Relaxed structures: I4/mcm CuAl2(110) on P63/mmc BaAgSb(11-20)

4 cells of CuAl2(110) on 1 of BaAgSb(11-20), with [1-10] along [1-100]; the film is strained by −0.9% and −3.9% in the plane and +1.8% along its normal. The learned potential PET-MAD placed the film on the substrate, for up to three pairs of terminations. DFT then relaxed up to 6 Å on each side of the interface, with the rest of the substrate held and the rest of the film rigid, and the same atoms of each slab alone.

The interface (20 Ag, 48 Al, 20 Ba, 24 Cu and 20 Sb atoms), relaxed in r2SCAN+rVV10:
132
Lattice="8.3902 0 0 0 9.2083 0 0 0 50.4" pbc="T T F"
Sb 6.798 2.305 7.638
Sb 1.597 6.904 7.637
Ba 4.194 4.605 7.816
Ba 4.199 9.206 7.811
Ag 1.056 2.3 8.075
Ag 7.335 6.891 8.071
Sb 2.853 2.299 10.155
Ag 5.689 2.302 10.166
Ba 0 4.602 10.178
Ag 2.705 6.908 10.169
Sb 5.541 6.906 10.154
Ba 8.387 9.206 10.169
Ba 4.195 0 12.601
Ag 1.398 2.302 12.601
Sb 6.992 2.302 12.601
Ba 4.195 4.604 12.601
Sb 1.398 6.906 12.601
Ag 6.992 6.906 12.601
Ba 0 0 15.023
Sb 2.797 2.302 15.023
Ag 5.593 2.302 15.023
Ba 0 4.604 15.023
Ag 2.797 6.906 15.023
Sb 5.593 6.906 15.023
Ba 4.195 0 17.445
Ag 1.398 2.302 17.445
Sb 6.992 2.302 17.445
Ba 4.195 4.604 17.445
Sb 1.398 6.906 17.445
Ag 6.992 6.906 17.445
Ba 0 0 19.867
Sb 2.797 2.302 19.867
Ag 5.593 2.302 19.867
Ba 0 4.604 19.867
Ag 2.797 6.906 19.867
Sb 5.593 6.906 19.867
Ba 4.195 0 22.289
Ag 1.398 2.302 22.289
Sb 6.992 2.302 22.289
Ba 4.195 4.604 22.289
Sb 1.398 6.906 22.289
Ag 6.992 6.906 22.289
Ba 0 0 24.711
Sb 2.797 2.302 24.711
Ag 5.593 2.302 24.711
Ba 0 4.604 24.711
Ag 2.797 6.906 24.711
Sb 5.593 6.906 24.711
Ag 1.383 2.3 27.106
Sb 6.944 2.302 27.12
Sb 1.439 6.905 27.118
Ag 7.004 6.904 27.102
Ba 4.19 4.605 27.155
Ba 4.19 9.206 27.154
Ba 8.388 4.609 29.336
Ba 8.387 9.199 29.335
Sb 2.818 2.3 29.564
Sb 5.554 6.905 29.56
Ag 5.724 2.299 29.712
Ag 2.685 6.906 29.719
Al 4.09 4.601 31.073
Al 4.089 9.204 31.072
Al 8.17 2.298 31.732
Al 8.375 6.903 31.769
Cu 1.98 1.151 31.97
Cu 1.98 3.446 31.97
Cu 6.194 5.75 31.971
Cu 6.194 8.056 31.972
Cu 6.072 1.133 32.088
Cu 6.072 3.464 32.089
Cu 2.098 5.739 32.066
Cu 2.098 8.066 32.067
Al 8.285 0.003 32.921
Al 4.038 2.298 32.912
Al 8.285 4.595 32.921
Al 4.137 6.902 32.902
Al 2.758 0.013 34.21
Al 1.239 2.297 34.21
Al 6.926 2.298 34.224
Al 2.758 4.582 34.209
Al 5.428 4.619 34.219
Al 1.269 6.902 34.226
Al 6.952 6.902 34.208
Al 5.429 9.184 34.219
Al 8.296 4.599 35.536
Al 8.296 9.203 35.536
Al 4.082 2.297 35.579
Al 4.117 6.901 35.571
Cu 1.992 1.144 36.375
Cu 6.197 1.147 36.377
Cu 1.992 3.449 36.375
Cu 6.197 3.446 36.377
Cu 6.209 5.749 36.374
Cu 2.003 5.751 36.376
Cu 2.004 8.05 36.376
Cu 6.208 8.053 36.374
Al 8.295 2.297 37.214
Al 4.1 4.599 37.214
Al 8.295 6.901 37.214
Al 4.1 9.203 37.214
Al 2.777 2.295 38.534
Al 5.426 2.295 38.533
Al 1.231 4.597 38.533
Al 6.972 4.597 38.534
Al 2.777 6.899 38.534
Al 5.426 6.899 38.533
Al 1.231 9.201 38.533
Al 6.972 9.201 38.534
Al 8.292 2.291 39.927
Al 4.097 4.593 39.927
Al 8.292 6.895 39.927
Al 4.097 9.197 39.927
Cu 2.001 1.143 40.657
Cu 6.193 1.142 40.657
Cu 1.998 3.444 40.657
Cu 6.196 3.445 40.657
Cu 2.001 5.747 40.657
Cu 6.193 5.746 40.657
Cu 1.998 8.048 40.657
Cu 6.196 8.049 40.657
Al 4.098 2.294 41.652
Al 8.293 4.596 41.652
Al 4.098 6.898 41.652
Al 8.293 9.2 41.652
Al 1.264 2.291 42.84
Al 6.929 2.293 42.836
Al 2.734 4.595 42.836
Al 5.459 4.593 42.84
Al 1.264 6.895 42.84
Al 6.929 6.897 42.836
Al 2.734 9.199 42.836
Al 5.459 9.197 42.84

The strained slab of I4/mcm CuAl2(110) alone (48 Al and 24 Cu atoms), relaxed in r2SCAN+rVV10:
72
Lattice="8.3902 0 0 0 9.2083 0 0 0 25.6" pbc="T T F"
Al 8.275 2.295 7.072
Al 4.08 4.596 7.072
Al 8.275 6.899 7.072
Al 4.08 9.201 7.072
Cu 1.983 1.144 7.678
Cu 6.178 1.144 7.678
Cu 1.983 3.446 7.678
Cu 6.178 3.446 7.678
Cu 1.983 5.748 7.678
Cu 6.178 5.748 7.678
Cu 1.983 8.05 7.678
Cu 6.178 8.05 7.678
Al 4.08 2.295 8.455
Al 8.275 4.597 8.455
Al 4.08 6.899 8.455
Al 8.275 9.201 8.455
Al 1.225 2.295 9.817
Al 6.936 2.295 9.817
Al 2.741 4.597 9.817
Al 5.42 4.597 9.817
Al 1.225 6.899 9.817
Al 6.936 6.899 9.817
Al 2.741 9.201 9.817
Al 5.42 9.201 9.817
Al 4.08 2.295 11.13
Al 8.275 4.598 11.13
Al 4.08 6.9 11.13
Al 8.275 9.202 11.13
Cu 1.982 1.144 11.969
Cu 6.178 1.144 11.969
Cu 1.983 3.446 11.969
Cu 6.177 3.446 11.969
Cu 1.982 5.748 11.969
Cu 6.178 5.748 11.969
Cu 1.983 8.05 11.969
Cu 6.178 8.05 11.969
Al 8.275 2.296 12.798
Al 4.08 4.598 12.798
Al 8.275 6.901 12.798
Al 4.08 9.203 12.798
Al 2.757 2.294 14.118
Al 5.406 2.295 14.116
Al 1.211 4.597 14.116
Al 6.952 4.596 14.118
Al 2.757 6.898 14.118
Al 5.406 6.899 14.116
Al 1.211 9.201 14.116
Al 6.952 9.2 14.118
Al 8.272 2.29 15.511
Al 4.077 4.593 15.511
Al 8.272 6.895 15.511
Al 4.077 9.197 15.511
Cu 1.981 1.142 16.241
Cu 6.173 1.141 16.241
Cu 1.978 3.443 16.241
Cu 6.176 3.444 16.241
Cu 1.981 5.746 16.241
Cu 6.173 5.745 16.241
Cu 1.978 8.048 16.241
Cu 6.176 8.048 16.241
Al 4.078 2.293 17.235
Al 8.273 4.595 17.235
Al 4.078 6.897 17.235
Al 8.273 9.2 17.235
Al 1.244 2.29 18.424
Al 6.909 2.292 18.42
Al 2.714 4.595 18.42
Al 5.439 4.592 18.424
Al 1.244 6.894 18.424
Al 6.909 6.897 18.42
Al 2.714 9.199 18.42
Al 5.439 9.197 18.424

The interface (20 Ag, 48 Al, 20 Ba, 24 Cu and 20 Sb atoms), relaxed in r2SCAN+rVV10:
132
Lattice="8.3902 0 0 0 9.2083 0 0 0 50.4" pbc="T T F"
Sb 6.798 2.305 7.568
Sb 1.597 6.904 7.567
Ba 4.194 4.605 7.746
Ba 4.199 9.206 7.741
Ag 1.056 2.3 8.005
Ag 7.335 6.891 8.001
Sb 2.853 2.299 10.085
Ag 5.689 2.302 10.096
Ba 0 4.602 10.108
Ag 2.705 6.908 10.099
Sb 5.541 6.906 10.084
Ba 8.387 9.206 10.099
Ba 4.195 0 12.531
Ag 1.398 2.302 12.531
Sb 6.992 2.302 12.531
Ba 4.195 4.604 12.531
Sb 1.398 6.906 12.531
Ag 6.992 6.906 12.531
Ba 0 0 14.953
Sb 2.797 2.302 14.953
Ag 5.593 2.302 14.953
Ba 0 4.604 14.953
Ag 2.797 6.906 14.953
Sb 5.593 6.906 14.953
Ba 4.195 0 17.375
Ag 1.398 2.302 17.375
Sb 6.992 2.302 17.375
Ba 4.195 4.604 17.375
Sb 1.398 6.906 17.375
Ag 6.992 6.906 17.375
Ba 0 0 19.797
Sb 2.797 2.302 19.797
Ag 5.593 2.302 19.797
Ba 0 4.604 19.797
Ag 2.797 6.906 19.797
Sb 5.593 6.906 19.797
Ba 4.195 0 22.219
Ag 1.398 2.302 22.219
Sb 6.992 2.302 22.219
Ba 4.195 4.604 22.219
Sb 1.398 6.906 22.219
Ag 6.992 6.906 22.219
Ba 0 0 24.641
Sb 2.797 2.302 24.641
Ag 5.593 2.302 24.641
Ba 0 4.604 24.641
Ag 2.797 6.906 24.641
Sb 5.593 6.906 24.641
Ag 1.329 2.306 26.985
Ag 7.063 6.91 26.984
Ba 4.199 0.004 27.105
Sb 6.919 2.316 27.071
Ba 4.193 4.609 27.104
Sb 1.473 6.92 27.071
Ba 8.386 0.023 29.319
Ba 0.009 4.627 29.319
Sb 2.741 2.3 29.394
Sb 5.653 6.902 29.394
Ag 5.555 2.316 29.677
Ag 2.84 6.922 29.677
Al 5.519 0.102 31.575
Al 5.515 4.602 31.555
Al 2.878 4.706 31.574
Al 2.881 9.206 31.555
Al 1.304 2.354 31.715
Al 7.083 2.354 31.716
Al 1.312 6.957 31.716
Al 7.092 6.959 31.715
Al 0.004 0.052 32.892
Al 4.225 2.357 32.932
Al 0.002 4.656 32.891
Al 4.171 6.961 32.932
Cu 2.135 1.198 33.748
Cu 6.262 5.802 33.749
Cu 6.312 1.209 33.834
Cu 2.134 3.51 33.754
Cu 6.311 3.502 33.834
Cu 2.084 5.813 33.833
Cu 2.086 8.105 33.834
Cu 6.263 8.114 33.754
Al 4.199 0.053 34.584
Al 0.033 2.356 34.583
Al 4.198 4.657 34.584
Al 8.364 6.96 34.582
Al 7.068 0.037 35.937
Al 1.328 0.059 35.936
Al 2.869 2.35 35.93
Al 1.328 4.641 35.937
Al 7.069 4.663 35.937
Al 5.528 6.954 35.929
Al 5.531 2.349 35.951
Al 2.865 6.953 35.952
Al 4.199 0.043 37.27
Al 0.004 2.345 37.27
Al 4.199 4.647 37.27
Al 0.004 6.949 37.27
Cu 2.1 1.195 38.084
Cu 6.295 1.194 38.085
Cu 2.1 3.497 38.085
Cu 6.295 3.497 38.084
Cu 2.1 5.799 38.084
Cu 6.295 5.799 38.085
Cu 2.1 8.101 38.085
Cu 6.295 8.101 38.084
Al 0.004 0.044 38.879
Al 4.199 2.346 38.879
Al 0.004 4.648 38.879
Al 4.199 6.95 38.879
Al 2.862 0.039 40.219
Al 5.539 0.039 40.218
Al 1.344 2.341 40.218
Al 7.057 2.341 40.219
Al 2.862 4.643 40.219
Al 5.539 4.644 40.218
Al 1.344 6.946 40.218
Al 7.057 6.945 40.219
Al 0.006 0.035 41.58
Al 4.201 2.337 41.58
Al 0.006 4.639 41.58
Al 4.201 6.942 41.58
Cu 2.102 1.186 42.347
Cu 6.297 3.488 42.347
Cu 2.102 5.79 42.347
Cu 6.297 8.092 42.347
Cu 6.299 1.186 42.351
Cu 2.104 3.488 42.351
Cu 6.299 5.79 42.351
Cu 2.104 8.092 42.351
Al 4.202 0.035 42.887
Al 0.006 2.337 42.887
Al 4.202 4.639 42.887
Al 0.006 6.941 42.887

The strained slab of I4/mcm CuAl2(110) alone (48 Al and 24 Cu atoms), relaxed in r2SCAN+rVV10:
72
Lattice="8.3902 0 0 0 9.2083 0 0 0 25.6" pbc="T T F"
Al 2.841 0.07 7.154
Al 5.565 0.07 7.153
Al 1.37 2.372 7.153
Al 7.035 2.372 7.154
Al 2.84 4.674 7.154
Al 5.565 4.674 7.153
Al 1.371 6.976 7.153
Al 7.036 6.976 7.154
Al 0.007 0.07 8.355
Al 4.203 2.372 8.355
Al 0.008 4.674 8.355
Al 4.202 6.976 8.356
Cu 2.105 1.221 9.349
Cu 6.299 1.221 9.35
Cu 2.104 3.523 9.349
Cu 2.105 5.825 9.35
Cu 6.299 5.825 9.349
Cu 2.104 8.127 9.35
Cu 6.3 8.128 9.35
Cu 6.301 3.523 9.35
Al 4.202 0.07 10.07
Al 0.007 2.372 10.07
Al 4.202 4.674 10.07
Al 0.007 6.976 10.07
Al 1.332 0.071 11.473
Al 7.074 0.071 11.473
Al 2.879 2.373 11.473
Al 5.527 2.373 11.473
Al 1.332 4.675 11.473
Al 7.074 4.675 11.473
Al 2.88 6.978 11.473
Al 5.527 6.977 11.473
Al 4.204 0.072 12.805
Al 0.009 2.374 12.805
Al 4.204 4.676 12.805
Al 0.009 6.978 12.805
Cu 2.105 1.224 13.619
Cu 6.3 1.224 13.619
Cu 2.105 3.526 13.619
Cu 6.3 3.526 13.619
Cu 2.105 5.828 13.619
Cu 6.3 5.828 13.619
Cu 2.105 8.13 13.619
Cu 6.3 8.13 13.619
Al 0.009 0.073 14.414
Al 4.204 2.375 14.414
Al 0.009 4.677 14.414
Al 4.204 6.979 14.414
Al 2.867 0.069 15.754
Al 5.544 0.069 15.753
Al 1.349 2.371 15.753
Al 7.062 2.371 15.754
Al 2.867 4.673 15.754
Al 5.544 4.673 15.753
Al 1.349 6.975 15.753
Al 7.062 6.975 15.754
Al 0.011 0.065 17.115
Al 4.206 2.367 17.115
Al 0.011 4.669 17.115
Al 4.206 6.971 17.115
Cu 2.107 1.215 17.882
Cu 6.304 1.215 17.886
Cu 2.109 3.517 17.886
Cu 6.302 3.517 17.882
Cu 2.107 5.819 17.882
Cu 6.304 5.819 17.886
Cu 2.109 8.121 17.886
Cu 6.302 8.121 17.882
Al 4.207 0.064 18.421
Al 0.012 2.366 18.421
Al 4.207 4.669 18.421
Al 0.012 6.971 18.421
